Relaxed point defects in Sc2MoO6 (P321)

Each is one defect in a periodic cell, named by the atoms that it adds and removes. Nearby atoms may have rearranged, and its site needn't be the most stable one. Unless it was free, the lattice is the bulk crystal's, which may come from another functional.

O in place of one Sc atom (Mo9O55Sc17, charge -2, atomic moments summing to 0.9 μB), loosely relaxed in r2SCAN:
81
Lattice="8.7167 0 -4.7699 -4.3583 7.5488 -4.7699 4.3583 7.5488 4.7699" pbc="T T T"
Mo 4.316 7.532 -9.489
Sc 5.759 5.327 -7.067
Sc 1.765 7.528 -7.123
Sc 5.62 9.729 -7.123
O 4.324 4.087 -6.101
O 7.292 4.354 -6.09
O 0.17 6.585 -6.149
O 7.443 9.16 -6.122
O 1.407 9.286 -6.095
O 5.63 11.605 -6.069
O 3.054 6.607 -5.825
O 5.792 6.909 -5.82
O 4.205 9.099 -5.843
Sc -1.241 7.362 -4.88
Sc 7.202 12.278 -4.853
Sc 7.147 2.828 -4.823
Sc 2.753 4.744 -4.845
Sc 2.774 10.262 -4.847
Sc 7.442 7.522 -4.73
Mo 4.255 7.518 -4.634
O -0.063 8.553 -3.759
O 7.418 0.899 -3.689
O 4.246 5.889 -3.722
O -2.928 8.181 -3.724
O 5.756 8.209 -3.663
O 3.064 8.448 -3.731
O 8.611 13.484 -3.714
O 2.938 3.168 -3.465
O 5.654 3.413 -3.457
O 1.421 5.743 -3.502
O -1.3 5.825 -3.464
O 8.865 8.465 -3.451
O 7.288 10.685 -3.489
O 4.321 10.965 -3.497
O 5.761 13.313 -3.499
O 8.69 3.421 -3.445
O 7.37 5.824 -3.443
O 1.35 10.853 -3.389
Mo -0.048 9.894 -2.591
Mo 4.342 12.572 -2.524
Sc 1.26 2.188 -2.405
Mo 4.33 2.472 -2.418
Mo 8.748 5.027 -2.375
Sc 5.665 5.244 -2.358
Sc 10.503 7.56 -2.398
Mo 8.769 10.085 -2.446
Mo 0.2 5.225 -2.34
Sc 5.693 9.802 -2.342
Sc 1.228 12.783 -2.349
O 1.519 8.557 -1.754
O 3.018 1.634 -1.362
O -0.142 11.682 -1.403
O 4.343 4.042 -1.273
O 1.333 4.115 -1.29
O 7.278 4.367 -1.298
O 8.876 6.588 -1.319
O 7.39 9.253 -1.308
O 10.124 9.308 -1.333
O 5.64 11.651 -1.35
O 2.933 11.962 -1.33
O 0.102 6.582 -1.203
O -0.15 1.558 -1.053
O 3.148 6.567 -1.1
O 5.797 6.897 -1.118
O 4.223 9.179 -1.064
O 1.373 14.406 -1.112
O 11.73 6.644 -1.036
O 1.305 9.607 -0.98
Mo 4.272 7.52 -0.112
Sc 2.807 4.774 -0.005
Sc 7.478 7.607 -0.024
Sc 3.021 10.486 0.124
O 4.239 5.962 1.048
O 5.808 8.218 1.026
O 3.054 8.457 1.023
O 7.351 5.821 1.246
O 2.891 3.15 1.297
O 1.413 5.76 1.316
O 8.897 8.463 1.288
O 1.311 10.991 1.298
O 4.413 10.997 1.363

O in place of one Mo atom (Mo8O55Sc18, charge +2, atomic moments summing to 1.7 μB), loosely relaxed in r2SCAN:
81
Lattice="8.7167 0 -4.7699 -4.3583 7.5488 -4.7699 4.3583 7.5488 4.7699" pbc="T T T"
Sc 5.668 5.278 -7.152
Sc 5.689 9.858 -7.167
Sc 1.822 7.492 -7.146
O 4.321 4.063 -6.078
O 0.159 6.601 -6.113
O 1.412 9.281 -6.119
O 7.309 9.367 -6.07
O 7.275 4.382 -6.035
O 3.103 6.601 -5.82
O 5.862 6.833 -5.784
O 4.29 9.082 -5.832
Sc 6.93 2.717 -4.856
Sc 7.608 7.746 -4.859
Sc 2.751 4.76 -4.756
Mo 4.437 7.504 -4.782
Mo 8.742 0.081 -4.734
Sc -1.135 7.539 -4.731
Sc 2.808 10.162 -4.748
Sc 7.225 12.436 -4.727
O 7.406 0.933 -3.697
O 4.23 5.964 -3.669
O 5.794 8.262 -3.731
O 3.074 8.441 -3.713
O 8.588 13.56 -3.671
O 5.52 3.453 -3.556
O -2.906 8.246 -3.649
O 8.938 8.513 -3.492
O 7.255 10.707 -3.495
O 1.306 11.005 -3.483
O 4.322 11.01 -3.542
O 5.752 13.325 -3.5
O 2.886 3.143 -3.43
O 1.403 5.748 -3.426
O -1.324 5.869 -3.416
O 0.192 8.462 -3.418
O 7.332 6.236 -3.332
O 8.131 3.353 -2.975
Sc 1.277 2.237 -2.379
Mo 4.353 2.432 -2.434
Sc 5.675 5.256 -2.447
O 8.35 5.838 -2.445
Sc 1.798 7.527 -2.388
Sc 5.583 9.797 -2.387
Mo 0.079 10.097 -2.42
Mo 8.646 10.08 -2.429
Mo 4.345 12.583 -2.405
Sc 1.298 12.922 -2.37
Mo 0.013 5.032 -2.322
Sc 10.459 7.532 -2.346
O 7.474 3.799 -1.899
O 10.372 4.455 -1.768
O 8.664 6.804 -1.456
O 3.031 1.693 -1.305
O 4.465 4.063 -1.296
O 0.19 6.599 -1.256
O 10.061 9.229 -1.309
O 1.368 9.295 -1.294
O 7.326 9.256 -1.336
O -0.014 11.661 -1.33
O 5.626 11.651 -1.336
O 2.918 11.922 -1.343
O 1.283 4.085 -1.241
O 4.171 9.068 -1.066
O -0.132 1.654 -0.985
O 3.007 6.559 -1.011
O 11.812 6.705 -1.025
O 5.748 6.783 -1.017
O 1.455 14.478 -1.028
Sc 2.941 4.604 -0.098
Mo 4.287 7.5 0.001
Sc 7.42 7.594 0.032
Sc 2.764 10.319 0.037
O 4.168 5.924 1.086
O 5.735 8.179 1.092
O 3.028 8.425 1.084
O 2.958 3.036 1.228
O 7.359 5.85 1.266
O 8.896 8.456 1.288
O 1.279 10.995 1.32
O 4.297 10.994 1.349
O 1.788 5.244 1.924

O in place of one Mo atom (Mo8O55Sc18, charge +4, atomic moments summing to 1.7 μB), loosely relaxed in r2SCAN:
81
Lattice="8.7167 0 -4.7699 -4.3583 7.5488 -4.7699 4.3583 7.5488 4.7699" pbc="T T T"
Sc 1.886 7.472 -7.211
Sc 5.677 9.779 -7.201
Sc 5.645 5.289 -7.137
O 4.281 4.051 -6.059
O 0.197 6.598 -6.12
O 1.425 9.251 -6.141
O 7.29 9.384 -6.084
O 7.256 4.398 -6.015
O 3.108 6.599 -5.814
O 5.865 6.854 -5.785
O 4.311 9.097 -5.787
Sc 7.604 7.81 -4.873
Sc 6.963 2.742 -4.819
Sc -1.134 7.507 -4.759
Mo 4.425 7.486 -4.785
Sc 2.709 4.756 -4.723
Sc 2.809 10.156 -4.72
Sc 7.272 12.444 -4.666
O 4.202 5.945 -3.666
O -2.858 8.219 -3.666
O 5.827 8.187 -3.692
O 3.1 8.438 -3.68
O 7.52 1.047 -3.623
O 8.56 13.602 -3.624
O 5.548 3.437 -3.534
O 7.244 10.68 -3.488
O 1.281 11.017 -3.492
O 4.308 11.015 -3.54
O 5.745 13.304 -3.514
O 2.906 3.115 -3.447
O -1.352 5.847 -3.431
O 1.379 5.752 -3.418
O 0.187 8.457 -3.442
O 8.946 8.483 -3.435
O 7.351 6.203 -3.254
O 8.184 3.489 -2.828
O 8.538 6.012 -2.68
Mo 4.378 2.342 -2.456
Sc 5.582 9.801 -2.477
Mo 0.065 10.072 -2.471
Sc 1.272 2.256 -2.423
Sc 5.583 5.205 -2.416
Sc 1.771 7.517 -2.404
Mo 8.605 10.069 -2.362
Mo 4.355 12.592 -2.37
Sc 1.274 12.911 -2.4
Mo -0.033 5.038 -2.32
Sc 10.539 7.668 -2.32
O 10.628 4.593 -1.939
O 7.477 3.909 -1.788
O 8.705 6.574 -1.45
O 3.027 1.653 -1.344
O 4.459 4.007 -1.302
O 1.245 4.063 -1.255
O 0.162 6.606 -1.261
O 7.309 9.182 -1.338
O 1.339 9.314 -1.304
O 10.065 9.276 -1.26
O 5.609 11.622 -1.342
O -0.06 11.68 -1.349
O 2.897 11.937 -1.342
O 4.168 9.074 -1.095
O -0.146 1.64 -1.03
O 2.996 6.558 -1.005
O 1.432 14.456 -1.024
O 5.678 6.681 -0.923
O 11.758 6.756 -0.933
Sc 2.927 4.537 -0.176
Mo 4.231 7.586 -0.08
Mo 0.043 0.103 0.009
Sc 7.357 7.529 0.086
Sc 2.69 10.405 0.058
O 5.679 8.12 1.105
O 3.03 8.463 1.069
O 2.934 3.006 1.191
O 3.995 5.85 1.18
O 8.916 8.406 1.236
O 7.35 5.844 1.273
O 1.232 11.004 1.339
O 4.271 10.999 1.333
O 2.084 5.399 1.835

O in place of one Mo atom (Mo8O55Sc18, charge -2, atomic moments summing to 1.7 μB), loosely relaxed in r2SCAN:
81
Lattice="8.7167 0 -4.7699 -4.3583 7.5488 -4.7699 4.3583 7.5488 4.7699" pbc="T T T"
Sc 5.528 5.724 -7.466
Sc 2.174 7.37 -7.429
Sc 5.375 9.496 -7.413
O 4.305 4.224 -6.089
O 7.255 4.366 -6.052
O 0.26 6.608 -6.129
O 7.266 9.185 -6.126
O 1.49 9.264 -6.08
O 5.648 11.634 -6.109
O 5.75 6.844 -5.755
O 3.014 6.681 -5.696
O 4.281 9.146 -5.7
Sc 7.093 2.717 -4.682
Sc -1.139 7.5 -4.739
Mo 4.338 7.548 -4.667
Sc 7.519 7.525 -4.692
Sc 2.792 10.344 -4.652
Sc 7.162 12.352 -4.701
Sc 2.709 4.777 -4.63
O 8.731 3.554 -3.577
O 4.208 5.96 -3.622
O 5.799 8.19 -3.618
O 3.055 8.472 -3.609
O 5.597 13.306 -3.624
O 2.947 3.099 -3.465
O 5.65 3.446 -3.456
O -1.244 5.718 -3.544
O -2.721 7.812 -3.54
O 8.83 8.587 -3.52
O 7.244 10.744 -3.451
O 1.214 10.972 -3.461
O 8.119 13.557 -3.466
O 7.67 1.267 -3.416
O 1.408 5.76 -3.392
O 7.377 5.868 -3.435
O 0.179 8.485 -3.442
O 4.319 10.984 -3.445
Sc 10.306 7.652 -2.551
Sc 1.415 2.236 -2.429
Sc 5.698 5.27 -2.385
Sc 1.711 7.517 -2.357
Sc 5.662 9.833 -2.381
Mo -0.139 10.01 -2.357
Mo 4.357 12.651 -2.352
Sc 1.262 12.786 -2.396
Mo 4.499 2.383 -2.317
Mo -0.086 4.953 -2.297
Mo 8.794 4.981 -2.349
Mo 8.73 10.269 -2.323
O 3.09 1.634 -1.306
O 1.297 4.031 -1.29
O 4.346 4.033 -1.303
O 7.316 4.343 -1.309
O 0.113 6.571 -1.288
O 8.89 6.637 -1.336
O 1.318 9.334 -1.286
O 7.408 9.29 -1.304
O 10.093 9.389 -1.342
O -0.141 11.671 -1.335
O 5.664 11.699 -1.316
O 2.918 11.887 -1.342
O 11.794 6.903 -1.163
O 3.07 6.611 -1.069
O 5.809 6.871 -1.061
O 4.227 9.134 -1.058
O 1.692 14.361 -1.127
Sc 2.784 4.733 -0.009
Mo 4.357 7.537 -0.026
Sc 7.576 7.565 -0.013
Sc 2.737 10.317 -0.001
O 5.797 8.197 1.049
O 3.022 8.448 0.992
O 4.216 5.967 1.056
O 2.821 3.071 1.267
O 1.448 5.805 1.311
O 7.317 5.88 1.325
O 9.016 8.455 1.268
O 1.239 11.132 1.268
O 4.317 10.905 1.359
O 4.045 8.988 3.518
O 4.004 7.749 4.165

O in place of one Mo atom (Mo8O55Sc18, charge -4), loosely relaxed in r2SCAN:
81
Lattice="8.7167 0 -4.7699 -4.3583 7.5488 -4.7699 4.3583 7.5488 4.7699" pbc="T T T"
Sc 2.192 7.48 -7.355
Sc 5.227 9.501 -7.413
Sc 5.501 5.567 -7.289
O 4.287 4.17 -6.086
O 7.228 4.439 -6.101
O 0.14 6.619 -6.069
O 7.316 9.178 -6.076
O 1.428 9.284 -6.097
O 5.675 11.665 -6.049
O 5.778 6.854 -5.71
O 4.248 9.122 -5.671
O 3.004 6.693 -5.639
Sc 7.231 2.72 -4.753
Sc 2.738 4.77 -4.696
Sc 7.593 7.5 -4.69
Sc -1.262 7.621 -4.71
Sc 2.735 10.362 -4.725
Mo 4.359 7.539 -4.589
Sc 7.177 12.365 -4.635
O 8.78 3.651 -3.571
O -1.33 5.776 -3.557
O 4.255 5.932 -3.612
O 5.832 8.223 -3.608
O 3.074 8.469 -3.578
O 5.594 13.368 -3.573
O 5.651 3.427 -3.463
O -2.721 7.977 -3.524
O 0.153 8.486 -3.471
O 7.241 10.698 -3.456
O 7.667 1.297 -3.406
O 2.948 3.116 -3.443
O 1.388 5.754 -3.427
O 7.452 5.932 -3.386
O 8.968 8.56 -3.389
O 1.227 10.992 -3.437
O 4.25 11.035 -3.42
O 8.083 13.502 -3.29
Mo 4.404 2.428 -2.411
Mo -0.099 4.933 -2.421
Mo 8.967 5.118 -2.351
Sc 5.8 5.189 -2.365
Sc 1.659 7.533 -2.356
Sc 5.619 9.893 -2.396
Mo -0.203 10.027 -2.371
Mo 4.321 12.722 -2.365
Sc 1.214 12.786 -2.368
Mo 8.719 10.123 -2.345
Sc 1.151 2.047 -2.239
Sc 10.851 7.852 -2.16
O 3.016 1.675 -1.299
O 1.253 4.022 -1.32
O 4.353 4.067 -1.294
O 7.375 4.369 -1.295
O 0.123 6.577 -1.295
O 9.013 6.697 -1.279
O 1.337 9.293 -1.302
O 7.326 9.28 -1.296
O -0.077 11.554 -1.258
O 5.633 11.733 -1.32
O 2.842 11.976 -1.298
O 3.063 6.612 -1.137
O 5.83 6.872 -1.119
O 4.194 9.141 -1.122
O 9.979 9.403 -1.141
O 0.308 14.29 -0.539
Sc 2.779 4.763 -0.111
Mo 4.387 7.537 -0.105
Sc 2.659 10.3 -0.079
Sc 7.579 7.583 -0.033
O 5.79 8.289 0.935
O 3.028 8.436 0.917
O 4.266 5.974 0.957
O 2.852 3.15 1.273
O 7.279 5.919 1.321
O 8.96 8.43 1.294
O 4.297 10.942 1.285
O 1.252 11.079 1.312
O 1.577 5.89 1.387
O 5.714 7.187 3.282
O 3.768 9.166 3.36
O 3.372 6.442 3.543

O in place of one Mo atom (Mo8O55Sc18, charge -6), loosely relaxed in r2SCAN:
81
Lattice="8.7167 0 -4.7699 -4.3583 7.5488 -4.7699 4.3583 7.5488 4.7699" pbc="T T T"
Sc 2.495 7.243 -7.776
Sc 5.633 5.84 -7.445
Sc 5.346 9.547 -7.381
O 5.618 11.584 -6.157
O 4.239 4.194 -6.102
O 7.243 4.428 -6.132
O 0.164 6.567 -6.081
O 7.34 9.227 -6.084
O 1.43 9.431 -6.005
O 3.098 6.721 -5.811
O 5.795 6.836 -5.675
O 4.354 9.178 -5.61
Sc 7.315 2.549 -4.789
Sc -1.381 7.554 -4.818
Sc 7.167 12.207 -4.803
Mo 4.33 7.553 -4.655
Sc 7.568 7.572 -4.686
Sc 2.837 10.403 -4.677
Sc 2.719 4.777 -4.648
O 8.763 3.636 -3.651
O -1.232 5.776 -3.608
O 4.203 5.955 -3.622
O 5.807 8.181 -3.579
O 3.02 8.438 -3.63
O 5.646 13.151 -3.596
O 3.003 3.162 -3.454
O 5.674 3.434 -3.468
O 1.416 5.813 -3.459
O 7.38 5.887 -3.459
O 0.155 8.477 -3.468
O 7.232 10.658 -3.463
O 1.237 10.951 -3.452
O 8.231 13.414 -3.535
O 8.896 8.558 -3.425
O 4.303 10.913 -3.385
O -2.731 7.833 -3.345
O 7.777 1.394 -3.199
Mo -0.122 10.006 -2.457
Mo 4.546 2.364 -2.422
Mo -0.085 4.941 -2.379
Mo 8.84 5.03 -2.446
Sc 5.712 5.241 -2.371
Mo 8.769 10.272 -2.377
Sc 1.362 2.215 -2.319
Sc 1.677 7.509 -2.345
Sc 10.45 7.653 -2.259
Sc 5.676 9.816 -2.329
Mo 4.368 12.684 -2.344
Sc 1.288 12.879 -2.266
O 1.35 4.197 -1.36
O 3.102 1.704 -1.314
O 4.343 4.137 -1.305
O 7.327 4.34 -1.347
O 0.081 6.619 -1.321
O 8.815 6.627 -1.339
O 1.358 9.295 -1.29
O 7.408 9.256 -1.27
O 10.098 9.512 -1.329
O -0.075 11.606 -1.33
O 5.675 11.681 -1.286
O 2.922 11.842 -1.325
O 11.688 6.372 -1.232
O 1.631 14.376 -1.183
O -0.043 1.841 -1.126
O 3.045 6.665 -1.037
O 5.788 6.855 -1.042
O 4.217 9.116 -1.035
O 11.213 7.473 -0.371
Sc 2.861 4.749 -0.095
Sc 7.547 7.573 -0.052
Sc 2.713 10.275 -0.067
Mo 4.357 7.538 0.057
O 5.815 8.226 1.041
O 4.239 5.951 1.058
O 3.066 8.451 1.091
O 2.828 3.097 1.243
O 1.258 11.115 1.24
O 7.354 5.82 1.29
O 1.445 5.876 1.306
O 9.014 8.415 1.266
O 4.353 10.97 1.28

O in place of one Mo atom (Mo8O55Sc18, charge +3, atomic moments summing to 2.6 μB), loosely relaxed in r2SCAN:
81
Lattice="8.7167 0 -4.7699 -4.3583 7.5488 -4.7699 4.3583 7.5488 4.7699" pbc="T T T"
Sc 5.667 5.278 -7.152
Sc 1.855 7.484 -7.169
Sc 5.686 9.821 -7.171
O 4.317 4.039 -6.074
O 0.181 6.597 -6.118
O 1.41 9.264 -6.11
O 7.298 9.385 -6.068
O 7.268 4.375 -6.028
O 3.112 6.586 -5.825
O 5.872 6.829 -5.781
O 4.288 9.074 -5.817
Sc 7.605 7.798 -4.878
Sc 6.917 2.714 -4.844
Mo 4.437 7.489 -4.787
Sc 2.723 4.754 -4.741
Sc -1.119 7.518 -4.729
Sc 2.807 10.141 -4.714
Sc 7.238 12.439 -4.714
O 7.458 0.986 -3.662
O 4.208 5.943 -3.676
O -2.884 8.232 -3.652
O 5.807 8.233 -3.726
O 3.09 8.421 -3.696
O 8.578 13.569 -3.657
O 5.523 3.444 -3.531
O 8.949 8.458 -3.466
O 7.265 10.684 -3.507
O 1.299 11.025 -3.496
O 4.324 11.009 -3.544
O 5.757 13.322 -3.515
O 2.898 3.128 -3.427
O 1.391 5.756 -3.42
O -1.334 5.859 -3.417
O 0.183 8.475 -3.421
O 7.324 6.208 -3.282
O 8.112 3.407 -2.86
O 8.365 5.879 -2.495
Sc 1.267 2.248 -2.395
Mo 4.357 2.376 -2.425
Sc 5.569 5.211 -2.414
Sc 1.771 7.536 -2.39
Sc 10.574 7.605 -2.378
Sc 5.588 9.792 -2.416
Mo 0.083 10.122 -2.435
Mo 8.639 10.07 -2.417
Mo 4.353 12.59 -2.402
Sc 1.304 12.943 -2.399
Mo 0.003 5.032 -2.314
O 7.42 3.82 -1.806
O 10.386 4.484 -1.821
O 8.659 6.758 -1.51
O 5.627 11.642 -1.35
O -0.027 11.682 -1.352
O 2.915 11.938 -1.358
O 3.02 1.665 -1.317
O 4.43 4.035 -1.278
O 0.174 6.603 -1.25
O 7.329 9.23 -1.342
O 10.068 9.22 -1.294
O 1.353 9.312 -1.295
O 1.273 4.082 -1.236
O 4.176 9.072 -1.085
O -0.146 1.644 -1.003
O 3.013 6.563 -1.032
O 11.799 6.716 -0.993
O 5.759 6.781 -1.023
O 1.452 14.477 -1.026
Sc 2.92 4.608 -0.089
Mo 0.042 0.086 0.029
Mo 4.296 7.503 -0.05
Sc 2.766 10.348 0.026
Sc 7.394 7.611 0.07
O 4.151 5.955 1.085
O 5.739 8.179 1.087
O 3.063 8.471 1.06
O 2.943 3.032 1.224
O 7.369 5.861 1.248
O 8.914 8.433 1.27
O 1.274 10.975 1.326
O 4.299 11.007 1.338
O 1.846 5.284 1.902

O in place of one Mo atom (Mo8O55Sc18, charge +1, atomic moments summing to 0.9 μB), loosely relaxed in r2SCAN:
81
Lattice="8.7167 0 -4.7699 -4.3583 7.5488 -4.7699 4.3583 7.5488 4.7699" pbc="T T T"
Mo 4.385 7.611 -9.457
Sc 5.593 9.984 -7.197
Sc 5.668 5.285 -7.13
Sc 1.784 7.475 -7.122
O 4.33 4.063 -6.068
O 0.139 6.577 -6.106
O 1.35 9.236 -6.096
O 7.268 9.404 -6.09
O 7.281 4.379 -6.016
O 3.104 6.593 -5.819
O 5.864 6.839 -5.775
O 4.289 9.08 -5.842
Sc 7.597 7.788 -4.876
Sc 6.986 2.725 -4.764
Mo 4.426 7.513 -4.766
Sc 2.784 10.203 -4.828
Sc 7.21 12.41 -4.783
Sc 2.769 4.76 -4.738
Sc -1.15 7.533 -4.736
O 7.373 0.873 -3.691
O 4.267 5.96 -3.661
O 5.804 8.281 -3.738
O 3.064 8.44 -3.734
O 8.594 13.526 -3.676
O 5.481 3.428 -3.554
O -2.927 8.266 -3.626
O 8.957 8.512 -3.497
O 7.288 10.71 -3.485
O 1.293 10.99 -3.486
O 4.33 10.997 -3.543
O 5.749 13.315 -3.51
O 2.853 3.135 -3.423
O 1.411 5.748 -3.413
O -1.33 5.875 -3.406
O 0.175 8.451 -3.417
O 7.36 6.24 -3.347
O 8.092 3.384 -2.958
O 8.398 5.838 -2.503
Sc 1.25 2.224 -2.369
Mo 4.323 2.424 -2.419
Sc 5.741 5.195 -2.416
Sc 1.794 7.54 -2.393
Sc 10.488 7.504 -2.357
Sc 5.625 9.798 -2.385
Mo 0.043 10.088 -2.435
Mo 8.693 10.067 -2.411
Mo 4.354 12.557 -2.422
Mo 0.005 5.036 -2.31
Sc 1.314 12.907 -2.348
O 7.382 3.829 -1.806
O 10.378 4.503 -1.816
O 8.678 6.785 -1.486
O 2.99 1.677 -1.301
O 4.432 4.054 -1.298
O 0.181 6.611 -1.256
O 7.346 9.248 -1.33
O 10.092 9.239 -1.298
O 1.348 9.293 -1.292
O -0.006 11.658 -1.337
O 5.643 11.654 -1.338
O 2.924 11.897 -1.348
O 1.275 4.088 -1.233
O 5.766 6.796 -1.053
O 4.186 9.075 -1.081
O 2.994 6.581 -0.996
O 11.83 6.699 -1.032
O 1.456 14.463 -1.013
O -0.123 1.653 -0.943
Sc 2.915 4.641 -0.067
Mo 4.32 7.497 -0.014
Sc 7.441 7.582 0.019
Sc 2.765 10.304 0.027
O 4.253 5.925 1.047
O 5.76 8.195 1.071
O 3.062 8.42 1.088
O 2.945 3.037 1.2
O 7.361 5.839 1.261
O 8.871 8.441 1.293
O 1.302 10.999 1.329
O 4.286 10.998 1.355
O 1.849 5.325 1.847

O in place of one Mo atom (Mo8O55Sc18, charge +5, atomic moments summing to 0.8 μB), loosely relaxed in r2SCAN:
81
Lattice="8.7167 0 -4.7699 -4.3583 7.5488 -4.7699 4.3583 7.5488 4.7699" pbc="T T T"
Sc 5.703 5.356 -7.191
Sc 1.836 7.493 -7.175
Sc 5.653 9.795 -7.184
O 0.174 6.573 -6.125
O 1.411 9.283 -6.11
O 7.31 9.354 -6.129
O 4.294 4.115 -6.023
O 7.256 4.399 -6.015
O 3.064 6.6 -5.8
O 5.825 6.839 -5.798
O 4.286 9.098 -5.8
Sc 7.517 7.76 -4.924
Sc 6.947 2.727 -4.811
Sc -1.174 7.429 -4.802
Mo 4.367 7.496 -4.777
Mo 8.746 0.083 -4.73
Sc 2.637 4.789 -4.667
Sc 2.816 10.188 -4.73
Sc 7.175 12.435 -4.608
O 4.162 5.961 -3.658
O -2.87 8.214 -3.672
O 5.796 8.179 -3.713
O 3.069 8.451 -3.695
O 7.482 1.008 -3.638
O 8.555 13.578 -3.621
O 5.53 3.449 -3.542
O 0.21 8.409 -3.5
O 8.987 8.369 -3.497
O 7.29 10.67 -3.462
O 1.255 11.002 -3.489
O 4.352 10.998 -3.547
O 5.719 13.34 -3.501
O 2.891 3.143 -3.415
O -1.327 5.835 -3.441
O 1.388 5.786 -3.386
O 7.406 6.199 -3.272
O 8.127 3.415 -2.872
Mo 0.054 9.946 -2.576
Sc 5.569 5.22 -2.451
Sc 5.627 9.764 -2.46
Sc 1.301 12.958 -2.469
Sc 1.282 2.232 -2.395
Mo 4.354 2.391 -2.41
O 8.389 5.866 -2.439
Sc 10.701 7.611 -2.352
Mo 4.35 12.549 -2.376
Mo 0.001 5.016 -2.264
Sc 1.829 7.494 -2.347
Mo 8.661 10.191 -2.262
O 7.447 3.859 -1.831
O 10.522 4.477 -1.828
O 8.736 6.859 -1.592
O 7.377 9.191 -1.358
O 2.87 11.939 -1.373
O 3.026 1.657 -1.314
O 4.451 4.054 -1.281
O 0.166 6.624 -1.266
O 10.07 9.264 -1.306
O 1.294 9.364 -1.291
O 5.604 11.614 -1.337
O -0.115 11.723 -1.337
O 1.259 4.078 -1.217
O 4.18 9.065 -1.111
O -0.183 1.606 -1.041
O 3.047 6.555 -1.029
O 5.782 6.769 -1.022
O 1.416 14.453 -1.045
O 11.78 6.688 -0.938
Sc 2.941 4.64 -0.101
Mo 4.345 7.535 -0.073
Sc 2.781 10.372 0.035
Sc 7.451 7.55 0.08
O 3.075 8.508 1.027
O 4.103 5.986 1.114
O 5.768 8.162 1.074
O 2.939 3.04 1.211
O 7.364 5.817 1.219
O 8.92 8.453 1.273
O 1.246 10.949 1.332
O 4.321 11.022 1.344
O 1.832 5.299 1.931

O in place of one Mo atom (Mo8O55Sc18, charge -1, atomic moments summing to 0.8 μB), loosely relaxed in r2SCAN:
81
Lattice="8.7167 0 -4.7699 -4.3583 7.5488 -4.7699 4.3583 7.5488 4.7699" pbc="T T T"
Sc 5.511 5.606 -7.38
Sc 2.205 7.413 -7.429
Sc 5.328 9.646 -7.332
O 4.308 4.19 -6.077
O 7.231 4.376 -6.066
O 0.227 6.614 -6.12
O 1.495 9.25 -6.092
O 7.232 9.173 -6.136
O 5.631 11.622 -6.095
O 3.027 6.674 -5.712
O 5.756 6.832 -5.728
O 4.262 9.144 -5.684
Sc -1.131 7.466 -4.803
Sc 7.109 2.72 -4.665
Mo 4.338 7.536 -4.655
Sc 7.52 7.53 -4.68
Sc 2.781 10.328 -4.66
Sc 7.188 12.337 -4.674
Sc 2.704 4.791 -4.647
O 8.708 3.608 -3.571
O 4.194 5.96 -3.611
O 5.792 8.2 -3.616
O 3.036 8.466 -3.615
O 5.631 13.32 -3.604
O 2.967 3.111 -3.482
O -1.291 5.772 -3.517
O 0.099 8.445 -3.466
O 8.855 8.567 -3.499
O 1.193 10.942 -3.485
O 8.177 13.543 -3.48
O 7.729 1.268 -3.446
O 5.669 3.448 -3.447
O 1.382 5.758 -3.405
O 7.376 5.9 -3.396
O -2.777 7.83 -3.42
O 7.251 10.725 -3.444
O 4.301 10.994 -3.428
Sc 1.427 2.27 -2.489
Sc 10.363 7.658 -2.548
Sc 1.264 12.747 -2.455
Sc 5.689 5.263 -2.374
Sc 1.688 7.514 -2.38
Sc 5.664 9.838 -2.379
Mo -0.17 10.008 -2.363
Mo 4.374 12.655 -2.376
Mo 4.503 2.386 -2.318
Mo -0.091 4.962 -2.295
Mo 8.784 5.03 -2.314
Mo 8.737 10.225 -2.313
O -0.162 11.648 -1.361
O 3.074 1.611 -1.336
O 1.275 4.038 -1.298
O 4.332 4.018 -1.304
O 7.313 4.363 -1.29
O 0.109 6.568 -1.278
O 8.941 6.655 -1.307
O 1.285 9.329 -1.311
O 7.415 9.272 -1.302
O 10.139 9.382 -1.341
O 5.651 11.701 -1.315
O 2.895 11.942 -1.332
O 11.928 6.883 -1.168
O 3.053 6.624 -1.077
O 5.806 6.877 -1.068
O 4.212 9.14 -1.078
O 1.521 14.371 -1.132
Mo 4.354 7.547 -0.055
Sc 2.765 4.75 -0.004
Sc 7.577 7.569 0.007
Sc 2.729 10.335 -0.019
O 4.206 5.976 1.043
O 5.798 8.214 1.023
O 3.039 8.473 0.99
O 2.794 3.073 1.259
O 1.455 5.813 1.33
O 7.327 5.88 1.306
O 9.035 8.462 1.261
O 4.294 10.933 1.338
O 1.233 11.104 1.269
O 4.176 8.906 3.529
O 4.197 7.657 4.101
